Monoclinic CaCuAuGeS4 from first principles

CaCuAuGeS4 was built from CaAg2GeS4 (I222; itself a constructed crystal) by replacing 50% of the Ag by Au in an ordered pattern, then replacing Ag by Cu.

GPAW relaxed the cell in PBEsol, with GPAW's PBE PAW data sets, plane waves to 550 eV, Gaussian smearing of 0.02 eV. That geometry also served for the hybrid HSE06 (VASP). A copy was also relaxed with the machine-learned potential PET-OMAD-S+D3(BJ).

Computing times, on virtual CPUs of a shared Intel Xeon server
Method | k-points | One run
PBEsol (GPAW) | 5×5×5 | 3.5 min on 2 CPUs
r2SCAN (GPAW) | 5×5×5 | 6.9 min on 4 CPUs
MN12-SX (VASP) | 3×3×3 | not given
HSE06 (VASP) | 3×3×3 | not given
PET-OMAD-S+D3(BJ) | n/a | under 1 s on 1 CPU
One run is the wall time to compute the 8-atom cell from scratch, at fixed geometry with those k-points, plus any analysis of its bands, orbitals and charges, which differs between methods. Semilocal runs correct the energies, forces and stresses of HSE06 (VASP) for a coarse k-mesh, and a single run's time leaves them out.

A machine-learned potential finds that this structure, once disturbed, distorts and gains at least 11 meV per atom. The formation energy's elemental references include the S8 molecule. The HSE06 k-mesh is coarse, which can put its gap about 0.05 eV off. A review of the runs doubts the volume per atom, band gap and formation energy from r2SCAN (GPAW), as this method may have relaxed the cell to another structure than the given one.

The crystal is monoclinic (C2). Its primitive cell in extended XYZ format, in Å:
8
Lattice="3.0832 3.6462 -3.2498 3.0832 -3.6462 -3.2498 -6.5483 0 -0.3288" pbc="T T T"
S 1.215 1.299 -4.513
S -1.436 -1.344 -4.785
S 1.054 -1.344 -2.044
S -1.597 1.299 -2.315
Ca -0.191 3.644 -3.414
Ge -0.191 -0.033 -3.414
Au 3.083 -1.302 -3.25
Cu 3.083 1.426 -3.25

At 0 K, PET-OMAD-S+D3(BJ) finds a vibration that is very soft or unstable.

Property | PBEsol | HSE06 | PET-OMAD-S+D3(BJ)
Band gap (eV) | 0.43 | 1.16 | n/a
Formation energy (eV/atom) | −0.696 | n/a | −0.779
Volume per atom (Å³) | 20.32 | n/a | 19.03
Bulk modulus (GPa) | n/a | n/a | 58
Harmonic-mean electron mass (m_e) | 0.301 | 0.838 | n/a

In PBEsol the gap is indirect; the valence edge is mainly S p and Cu d. r2SCAN in the program GPAW disagrees on the volume per atom, giving 21.97 Å³. MS0 in the program VASP has no result, as it relaxes the crystal to another structure.